Relaxed point defects in Ba3TaAs3O (Pnma)

Each is one defect in a periodic cell, named by the atoms that it adds and removes. Nearby atoms may have rearranged, and its site needn't be the most stable one. Unless it was free, the lattice is the bulk crystal's, which may come from another functional.

Sn in place of one As atom (As47Ba48O16SnTa16, atomic moments summing to 0.4 μB), relaxed in r2SCAN+rVV10:
128
Lattice="13.4936 11.1126 0 13.4936 -11.1126 0 0 11.1126 -13.4978" pbc="T T T"
Ta 15.831 8.529 -12.961
Ta 22.523 8.336 -12.884
Ta 8.988 8.355 -12.884
Ta 15.766 19.463 -12.881
O 10.845 8.33 -12.756
O 4.134 8.354 -12.771
O 17.692 8.427 -12.814
O 10.892 19.442 -12.774
As 8.267 6.199 -11.916
As 21.845 6.179 -11.903
As 1.591 10.498 -11.896
As 8.33 10.526 -11.919
As 21.85 10.5 -11.913
As 15.111 10.612 -11.927
As 15.071 17.313 -11.903
Ba 14.978 2.716 -11.768
Sn 14.966 6.233 -11.849
Ba 8.257 13.902 -11.775
Ba 14.998 13.944 -11.782
Ba 21.731 13.89 -11.783
As 11.612 2.747 -11.691
As 18.381 2.819 -11.696
Ba 11.594 6.017 -11.676
Ba 4.994 6.085 -11.702
Ba 18.554 6.141 -11.705
Ba 5.019 10.63 -11.724
Ba 11.778 10.589 -11.729
Ba 25.263 10.589 -11.707
Ba 18.562 10.66 -11.707
As 11.646 13.882 -11.69
As 18.382 13.925 -11.69
Ba 11.762 17.172 -11.71
As 8.269 2.783 -8.554
As 21.767 2.78 -8.553
As 15.019 13.884 -8.561
Ba 15.142 -0.526 -8.52
As 15.013 2.75 -8.533
Ba 11.634 2.77 -8.462
Ba 18.379 2.786 -8.476
Ba 1.64 6.056 -8.528
Ba 8.378 6.063 -8.519
Ba 21.894 6.069 -8.519
Ba 8.398 10.604 -8.538
Ba 15.152 10.592 -8.539
Ba 21.892 10.605 -8.526
Ba 11.633 13.88 -8.474
Ba 18.372 13.898 -8.466
Ba 15.159 6.023 -8.394
As 11.706 -0.628 -8.319
As 4.949 6.174 -8.324
As 11.704 6.166 -8.306
As 18.473 6.173 -8.322
As 25.204 6.161 -8.324
As 4.961 10.502 -8.345
As 11.716 10.488 -8.347
As 18.462 10.501 -8.329
O 14.251 -2.791 -7.476
O 7.508 8.337 -7.483
O 14.26 8.336 -7.458
O 21.01 8.34 -7.464
Ta 5.645 8.341 -7.374
Ta 12.397 8.334 -7.361
Ta 19.147 8.339 -7.355
Ta 12.39 -2.79 -7.348
Ta 7.841 2.781 -6.133
Ta 14.585 2.759 -6.116
Ta 21.336 2.777 -6.133
Ta 14.592 13.883 -6.14
O 5.978 2.783 -6.024
O 12.722 2.765 -6.009
O 19.473 2.78 -6.026
O 12.73 13.884 -6.03
As 8.529 0.619 -5.165
As 15.276 0.593 -5.172
As 22.022 0.612 -5.172
As 1.788 4.933 -5.178
As 8.524 4.939 -5.154
As 22.019 4.936 -5.154
As 15.274 11.722 -5.166
As 15.275 4.919 -5.131
Ba 8.618 -2.779 -5.022
Ba 15.369 -2.785 -5.05
Ba 5.092 0.513 -4.969
Ba 11.845 0.491 -4.956
Ba 18.586 0.511 -4.979
Ba 18.595 5.046 -4.953
Ba 25.337 5.036 -4.963
Ba 5.097 5.055 -4.967
As 5.228 8.341 -4.956
Ba 8.611 8.334 -5.038
Ba 15.352 8.345 -5.015
Ba 11.841 11.619 -4.971
As 11.984 -2.792 -4.92
Ba 11.838 5.038 -4.949
As 11.967 8.331 -4.941
As 18.714 8.337 -4.935
As 15.396 -2.717 -1.867
Ba 15.2 -6.054 -1.84
As 8.602 -2.764 -1.812
Ba 1.72 0.529 -1.785
Ba 8.471 0.518 -1.781
Ba 21.962 0.506 -1.792
Ba 15.212 0.564 -1.825
Ba 8.465 5.051 -1.771
Ba 15.215 5.075 -1.769
Ba 21.953 5.052 -1.776
As 8.61 8.334 -1.81
As 15.341 8.358 -1.803
Ba 5.241 -2.759 -1.712
Ba 12.032 -2.804 -1.663
Ba 18.763 -2.745 -1.747
Ba 11.984 8.334 -1.72
As 11.888 -6.188 -1.579
As 11.9 0.619 -1.587
As 25.389 0.608 -1.593
As 5.147 0.655 -1.586
As 18.655 0.658 -1.595
As 11.902 4.944 -1.572
As 5.132 4.982 -1.579
As 18.637 4.971 -1.579
O 16.081 -8.303 -0.728
O 9.354 2.784 -0.72
O 16.098 2.806 -0.727
O 22.83 2.771 -0.728
Ta 11.199 -8.35 -0.619
Ta 4.451 2.816 -0.614
Ta 11.217 2.777 -0.612
Ta 17.962 2.808 -0.615

Ru in place of one Ta atom (As24Ba24O8RuTa7, charge -3), relaxed in r2SCAN+rVV10:
64
Lattice="6.7468 -11.1126 0 -6.7468 -11.1126 0 0 0 -13.4978" pbc="T T T"
Ta -4.443 -13.874 -12.855
Ta 2.304 -13.908 -12.855
O -2.575 -13.884 -12.796
O 4.172 -13.898 -12.796
As 1.646 -16.064 -11.856
As -5.101 -11.718 -11.857
As 1.637 -11.736 -11.888
As 1.639 -4.932 -11.885
Ba -1.669 -16.167 -11.754
Ba 5.079 -11.616 -11.753
Ba -1.683 -11.614 -11.727
As -1.763 -8.334 -11.681
Ba 1.59 -8.335 -11.741
As 4.972 -8.335 -11.731
Ba -1.682 -5.056 -11.726
Ba 1.631 -19.448 -11.645
As 1.648 -8.335 -8.611
As 1.651 -19.447 -8.488
Ba 1.696 -11.633 -8.473
Ba 1.696 -5.036 -8.474
Ba 1.686 -16.225 -8.439
As -1.739 -16.065 -8.414
As -1.728 -11.744 -8.394
As 5.009 -11.719 -8.411
Ba -5.06 -11.556 -8.438
Ba -1.681 -8.334 -8.358
Ba 4.964 -8.335 -8.42
As -1.727 -4.926 -8.393
O 0.784 -13.911 -7.464
O 0.786 -2.758 -7.463
Ta -1.082 -13.908 -7.393
Ta -1.08 -2.763 -7.392
Ru -4.923 -8.335 -6.149
Ta 1.704 -8.334 -6.079
O 3.706 -8.335 -6.07
O -0.281 -8.333 -6.017
Ba -1.749 -17.31 -5.081
As 1.719 -17.328 -5.134
As 1.723 -10.71 -5.055
As -5.026 -10.454 -5.13
Ba -1.556 -10.478 -5.064
Ba 4.998 -10.472 -5.08
Ba -1.556 -6.19 -5.063
As 1.724 -5.958 -5.056
Ba 1.812 -13.978 -4.988
As -1.598 -13.909 -5.003
Ba -4.935 -13.804 -4.987
As -1.596 -2.76 -5.002
Ba 1.734 -17.218 -1.817
As -4.948 -13.861 -1.758
Ba -1.561 -13.882 -1.804
As 1.801 -13.924 -1.758
Ba -5.009 -10.566 -1.816
Ba 1.733 -10.621 -1.79
Ba 1.732 -6.05 -1.789
Ba -1.56 -2.786 -1.804
As -1.6 -17.278 -1.633
As -1.588 -10.492 -1.595
As 5.156 -10.503 -1.631
As -1.592 -6.176 -1.595
O -4.126 -8.334 -0.691
O 2.627 -8.336 -0.739
Ta -2.256 -8.334 -0.593
Ta 4.492 -8.335 -0.642

Ru in place of one Ta atom (As24Ba24O8RuTa7, charge -1), loosely relaxed in r2SCAN+rVV10:
64
Lattice="6.7468 -11.1126 0 -6.7468 -11.1126 0 0 0 -13.4978" pbc="T T T"
Ta -4.466 -13.889 -12.885
Ta 2.281 -13.893 -12.883
O -2.603 -13.891 -12.787
O 4.144 -13.89 -12.786
As 1.604 -16.055 -11.908
As -5.145 -11.731 -11.906
As 1.598 -11.725 -11.915
As 1.599 -4.944 -11.916
Ba -1.711 -16.164 -11.73
Ba -1.717 -11.627 -11.724
Ba 5.038 -11.617 -11.728
As -1.802 -8.334 -11.681
Ba 1.547 -8.335 -11.75
As 4.929 -8.333 -11.722
Ba -1.717 -5.04 -11.722
Ba 1.57 -19.45 -11.637
As 1.514 -19.447 -8.481
Ba 1.655 -16.197 -8.478
Ba -5.092 -11.585 -8.479
Ba 1.664 -11.623 -8.513
As 1.554 -8.337 -8.53
Ba 4.968 -8.332 -8.456
Ba 1.661 -5.051 -8.513
As -1.785 -16.03 -8.375
As -1.762 -11.719 -8.368
As 4.971 -11.746 -8.372
Ba -1.872 -8.332 -8.441
As -1.764 -4.949 -8.366
O 0.772 -13.887 -7.474
O 0.773 -2.784 -7.475
Ta -1.092 -13.881 -7.386
Ta -1.091 -2.787 -7.385
Ru 0.984 -19.448 -6.141
Ta 1.123 -8.334 -6.111
O -0.934 -19.446 -6.009
O -0.74 -8.334 -6.014
As 1.777 -17.381 -5.219
As -4.974 -10.405 -5.221
As 1.775 -10.52 -5.146
As 1.783 -6.152 -5.146
Ba -1.609 -17.204 -4.996
Ba 1.847 -13.969 -5.026
As -1.546 -13.872 -4.968
Ba -4.9 -13.818 -5.027
Ba -1.664 -10.589 -4.984
Ba 5.135 -10.577 -4.995
Ba -1.662 -6.077 -4.985
As -1.544 -2.793 -4.967
Ba 1.703 -17.212 -1.772
As -4.915 -13.874 -1.807
Ba -1.529 -13.889 -1.756
As 1.831 -13.908 -1.805
Ba -5.045 -10.57 -1.771
Ba 1.718 -10.606 -1.788
Ba 1.72 -6.064 -1.788
Ba -1.528 -2.777 -1.755
As -1.61 -17.271 -1.592
As -1.605 -10.492 -1.592
As 5.137 -10.51 -1.589
As -1.606 -6.173 -1.59
O -4.144 -8.334 -0.676
O 2.602 -8.335 -0.727
Ta -2.28 -8.334 -0.598
Ta 4.467 -8.334 -0.633

Ru in place of one Ta atom (As24Ba24O8RuTa7, charge +1, atomic moments summing to 1.4 μB), relaxed in r2SCAN+rVV10:
64
Lattice="6.7468 -11.1126 0 -6.7468 -11.1126 0 0 0 -13.4978" pbc="T T T"
Ta -4.477 -13.882 -12.886
Ta 2.27 -13.901 -12.886
O -2.617 -13.884 -12.778
O 4.13 -13.897 -12.779
As 1.597 -16.074 -11.911
As -5.151 -11.709 -11.911
As 1.589 -11.738 -11.915
As 1.59 -4.934 -11.916
Ba 1.545 -8.336 -11.765
Ba 1.549 -19.449 -11.723
Ba -1.732 -16.16 -11.738
Ba -1.719 -11.628 -11.708
Ba 5.017 -11.621 -11.738
As -1.82 -8.335 -11.677
As 4.947 -8.334 -11.709
Ba -1.719 -5.039 -11.708
Ba 1.636 -16.128 -8.556
Ba -5.111 -11.655 -8.556
As 1.505 -19.449 -8.454
Ba 1.642 -11.62 -8.54
Ba -1.834 -8.332 -8.453
As 1.53 -8.336 -8.538
Ba 4.865 -8.332 -8.481
Ba 1.642 -5.052 -8.54
As -1.784 -16.043 -8.346
As -1.805 -11.711 -8.313
As 4.967 -11.735 -8.344
As -1.806 -4.955 -8.315
O 0.76 -13.883 -7.473
O 0.761 -2.788 -7.474
Ta -1.104 -13.882 -7.365
Ta -1.104 -2.786 -7.366
Ru 1.023 -19.447 -6.167
Ta 1.116 -8.334 -6.12
O -0.864 -19.447 -6.047
O -0.744 -8.334 -6.006
As 1.788 -17.457 -5.241
As 1.782 -10.512 -5.157
As -4.955 -10.324 -5.244
As 1.788 -6.159 -5.154
Ba -1.657 -17.209 -4.985
Ba -4.879 -13.919 -5.03
Ba 1.869 -13.867 -5.031
Ba -1.598 -10.608 -4.958
Ba 5.091 -10.573 -4.984
Ba -1.597 -6.059 -4.96
As -1.516 -13.903 -4.942
As -1.516 -2.766 -4.944
As -4.905 -13.869 -1.814
As 1.842 -13.913 -1.814
Ba 1.734 -10.608 -1.763
Ba 1.734 -6.062 -1.763
Ba 1.707 -17.192 -1.735
Ba -1.517 -13.894 -1.729
Ba -5.037 -10.591 -1.735
Ba -1.516 -2.771 -1.73
As -1.593 -17.278 -1.616
As -1.607 -10.494 -1.592
As 5.162 -10.498 -1.615
As -1.609 -6.172 -1.591
O -4.142 -8.335 -0.683
O 2.63 -8.335 -0.72
Ta -2.276 -8.334 -0.601
Ta 4.493 -8.333 -0.632

Ru in place of one Ta atom (As24Ba24O8RuTa7, charge +3), relaxed in r2SCAN+rVV10:
64
Lattice="6.7468 -11.1126 0 -6.7468 -11.1126 0 0 0 -13.4978" pbc="T T T"
Ta -4.472 -13.884 -12.899
Ta 2.275 -13.898 -12.898
O -2.616 -13.885 -12.768
O 4.13 -13.896 -12.768
As 1.58 -16.074 -11.931
As -5.165 -11.708 -11.933
As 1.575 -11.748 -11.92
As 1.575 -4.925 -11.925
Ba 1.537 -19.448 -11.771
Ba 1.521 -8.337 -11.786
Ba -1.747 -16.151 -11.709
Ba -1.729 -11.625 -11.695
Ba 5.001 -11.629 -11.708
As -1.846 -8.337 -11.672
As 4.945 -8.332 -11.691
Ba -1.733 -5.045 -11.696
Ba 1.606 -16.101 -8.609
Ba -5.143 -11.681 -8.61
Ba 1.632 -11.616 -8.551
As 1.496 -8.337 -8.552
Ba 1.633 -5.056 -8.551
As 1.486 -19.448 -8.456
Ba -1.821 -8.332 -8.453
Ba 4.806 -8.332 -8.472
As -1.794 -16.048 -8.323
As -1.858 -11.712 -8.258
As 4.952 -11.731 -8.315
As -1.86 -4.955 -8.263
O 0.756 -13.879 -7.487
O 0.757 -2.792 -7.488
Ta -1.104 -13.891 -7.346
Ta -1.103 -2.779 -7.345
Ru 0.999 -19.448 -6.207
O -0.862 -19.446 -6.054
Ta 1.114 -8.334 -6.13
O -0.742 -8.334 -5.995
As 1.792 -17.509 -5.283
As -4.954 -10.275 -5.284
As 1.786 -10.51 -5.17
As 1.788 -6.161 -5.167
Ba -4.837 -13.945 -5.055
Ba 1.91 -13.841 -5.055
Ba -1.682 -17.212 -4.979
Ba 5.066 -10.567 -4.977
As -1.473 -13.918 -4.925
Ba -1.557 -10.607 -4.916
Ba -1.558 -6.059 -4.918
As -1.47 -2.746 -4.925
As -4.875 -13.882 -1.827
As 1.872 -13.901 -1.827
Ba 1.74 -10.598 -1.766
Ba 1.74 -6.073 -1.766
Ba 1.737 -17.172 -1.732
Ba -1.485 -13.89 -1.698
Ba -5.009 -10.61 -1.732
Ba -1.485 -2.774 -1.697
As -1.565 -17.293 -1.619
As -1.596 -10.494 -1.581
As 5.187 -10.486 -1.618
As -1.598 -6.171 -1.581
O -4.14 -8.334 -0.698
O 2.646 -8.335 -0.715
Ta -2.276 -8.334 -0.601
Ta 4.506 -8.334 -0.621

Ru in place of one Ta atom (As24Ba24O8RuTa7, charge -2, atomic moments summing to 0.8 μB), loosely relaxed in r2SCAN+rVV10:
64
Lattice="6.7468 -11.1126 0 -6.7468 -11.1126 0 0 0 -13.4978" pbc="T T T"
Ta -4.444 -13.872 -12.862
Ta 2.302 -13.911 -12.861
O -2.578 -13.881 -12.795
O 4.168 -13.901 -12.795
As 1.644 -16.069 -11.861
As -5.103 -11.713 -11.864
As 1.633 -11.741 -11.898
As 1.638 -4.927 -11.891
Ba -1.675 -16.165 -11.755
Ba 5.071 -11.618 -11.754
Ba -1.681 -11.618 -11.723
As -1.76 -8.334 -11.682
Ba 1.595 -8.335 -11.745
As 4.981 -8.335 -11.737
Ba -1.679 -5.052 -11.724
Ba 1.631 -19.448 -11.635
As 1.634 -8.335 -8.609
As 1.611 -19.446 -8.464
Ba 1.683 -16.206 -8.471
Ba -5.063 -11.574 -8.471
Ba 1.693 -11.633 -8.485
Ba 1.693 -5.036 -8.484
As -1.74 -16.06 -8.408
As -1.735 -11.735 -8.376
As 5.009 -11.722 -8.406
Ba -1.668 -8.334 -8.362
Ba 4.936 -8.335 -8.434
As -1.734 -4.932 -8.377
O 0.785 -13.914 -7.465
O 0.786 -2.754 -7.464
Ta -1.082 -13.905 -7.39
Ta -1.08 -2.763 -7.39
Ru -5.028 -8.333 -6.114
Ta 1.699 -8.334 -6.081
O 3.702 -8.336 -6.07
O -0.29 -8.334 -6.007
As 1.752 -17.33 -5.151
Ba -1.759 -17.319 -5.086
As 1.73 -10.707 -5.058
Ba 4.989 -10.463 -5.085
As -4.995 -10.449 -5.15
As 1.73 -5.961 -5.059
As -1.582 -13.913 -4.996
Ba 1.828 -13.934 -4.999
Ba -4.918 -13.849 -4.998
Ba -1.515 -10.489 -5.046
Ba -1.516 -6.18 -5.045
As -1.58 -2.754 -4.996
Ba 1.722 -17.217 -1.781
As -4.94 -13.858 -1.769
Ba -1.549 -13.887 -1.794
As 1.808 -13.928 -1.768
Ba -5.021 -10.568 -1.781
Ba 1.734 -10.621 -1.782
Ba 1.731 -6.053 -1.782
Ba -1.549 -2.783 -1.794
As -1.596 -17.279 -1.644
As -1.593 -10.49 -1.602
As 5.162 -10.503 -1.641
As -1.6 -6.178 -1.604
O -4.125 -8.335 -0.681
O 2.634 -8.336 -0.74
Ta -2.256 -8.334 -0.593
Ta 4.497 -8.336 -0.65

Ru in place of one Ta atom (As24Ba24O8RuTa7, atomic moments summing to 0.7 μB), relaxed in r2SCAN+rVV10:
64
Lattice="6.7468 -11.1126 0 -6.7468 -11.1126 0 0 0 -13.4978" pbc="T T T"
Ta -4.472 -13.881 -12.884
Ta 2.274 -13.901 -12.883
O -2.611 -13.886 -12.785
O 4.136 -13.895 -12.784
As 1.602 -16.066 -11.899
As -5.148 -11.718 -11.902
As 1.595 -11.736 -11.912
As 1.598 -4.936 -11.913
Ba 1.551 -8.336 -11.757
Ba 1.573 -19.449 -11.662
Ba -1.719 -16.162 -11.735
Ba -1.718 -11.625 -11.72
Ba 5.029 -11.619 -11.735
As -1.799 -8.333 -11.684
As 4.94 -8.334 -11.723
Ba -1.717 -5.043 -11.719
As 1.53 -19.446 -8.473
Ba 1.634 -16.18 -8.511
Ba -5.111 -11.604 -8.513
Ba 1.657 -11.622 -8.523
Ba -1.851 -8.333 -8.454
As 1.556 -8.337 -8.532
Ba 4.95 -8.333 -8.462
Ba 1.656 -5.051 -8.523
As -1.787 -16.037 -8.363
As 4.967 -11.742 -8.363
As -1.784 -11.715 -8.334
As -1.786 -4.953 -8.335
O 0.767 -13.89 -7.476
O 0.768 -2.782 -7.476
Ta -1.097 -13.886 -7.378
Ta -1.097 -2.784 -7.377
Ru 1.023 -19.446 -6.156
Ta 1.121 -8.335 -6.117
O -0.887 -19.447 -6.013
O -0.741 -8.334 -6.016
As 1.772 -17.419 -5.226
As -4.977 -10.363 -5.23
As 1.775 -10.516 -5.148
As 1.779 -6.155 -5.148
Ba -1.643 -17.209 -5.002
Ba -4.898 -13.876 -5.029
As -1.539 -13.883 -4.959
Ba 1.848 -13.909 -5.029
Ba -1.641 -10.59 -4.968
Ba 5.103 -10.571 -4.999
Ba -1.64 -6.077 -4.969
As -1.539 -2.784 -4.958
Ba 1.715 -17.206 -1.757
As -4.918 -13.869 -1.809
As 1.829 -13.912 -1.807
Ba -5.031 -10.576 -1.758
Ba 1.722 -10.606 -1.773
Ba 1.723 -6.064 -1.774
Ba -1.531 -13.888 -1.746
Ba -1.531 -2.778 -1.745
As -1.602 -17.274 -1.613
As -1.605 -10.493 -1.592
As 5.149 -10.506 -1.608
As -1.606 -6.173 -1.592
O -4.143 -8.334 -0.671
O 2.615 -8.335 -0.725
Ta -2.276 -8.334 -0.6
Ta 4.48 -8.334 -0.637

Ru in place of one Ta atom (As24Ba24O8RuTa7, charge +2, atomic moments summing to 0.8 μB), relaxed in r2SCAN+rVV10:
64
Lattice="6.7468 -11.1126 0 -6.7468 -11.1126 0 0 0 -13.4978" pbc="T T T"
Ta -4.478 -13.879 -12.894
Ta 2.269 -13.9 -12.892
O -2.62 -13.882 -12.771
O 4.127 -13.895 -12.769
As 1.583 -16.073 -11.921
As -5.163 -11.706 -11.923
As 1.577 -11.745 -11.917
As 1.579 -4.923 -11.918
Ba 1.528 -8.334 -11.782
Ba 1.543 -19.447 -11.741
Ba -1.744 -16.154 -11.722
Ba -1.73 -11.626 -11.696
Ba 5.006 -11.623 -11.722
As -1.833 -8.338 -11.67
As 4.94 -8.331 -11.713
Ba -1.731 -5.042 -11.697
Ba 1.607 -16.122 -8.576
Ba -5.141 -11.66 -8.579
As 1.477 -19.448 -8.464
Ba 1.628 -11.616 -8.544
As 1.507 -8.337 -8.548
Ba 4.836 -8.331 -8.483
Ba 1.631 -5.054 -8.543
Ba -1.853 -8.332 -8.444
As -1.802 -16.041 -8.335
As -1.845 -11.706 -8.275
As 4.945 -11.738 -8.334
As -1.843 -4.958 -8.281
O 0.745 -13.88 -7.483
O 0.747 -2.789 -7.484
Ta -1.116 -13.886 -7.351
Ta -1.115 -2.781 -7.352
Ru 1.008 -19.447 -6.186
Ta 1.112 -8.334 -6.128
O -0.867 -19.446 -6.046
O -0.747 -8.332 -6
As 1.782 -17.483 -5.27
As -4.962 -10.3 -5.273
As 1.776 -10.511 -5.159
As 1.778 -6.159 -5.159
Ba -1.677 -17.209 -4.997
Ba -4.865 -13.928 -5.046
Ba 1.882 -13.859 -5.047
Ba 5.07 -10.568 -4.996
As -1.503 -13.905 -4.93
Ba -1.587 -10.598 -4.924
Ba -1.589 -6.066 -4.925
As -1.499 -2.759 -4.93
As -4.89 -13.869 -1.823
As 1.862 -13.907 -1.822
Ba 1.731 -10.602 -1.766
Ba 1.732 -6.065 -1.766
Ba 1.73 -17.182 -1.734
Ba -1.499 -13.889 -1.71
Ba -5.017 -10.597 -1.734
Ba -1.498 -2.774 -1.708
As -1.577 -17.286 -1.628
As -1.597 -10.495 -1.576
As 5.174 -10.493 -1.628
As -1.598 -6.17 -1.576
O -4.138 -8.333 -0.687
O 2.635 -8.334 -0.727
Ta -2.271 -8.333 -0.595
Ta 4.497 -8.334 -0.636
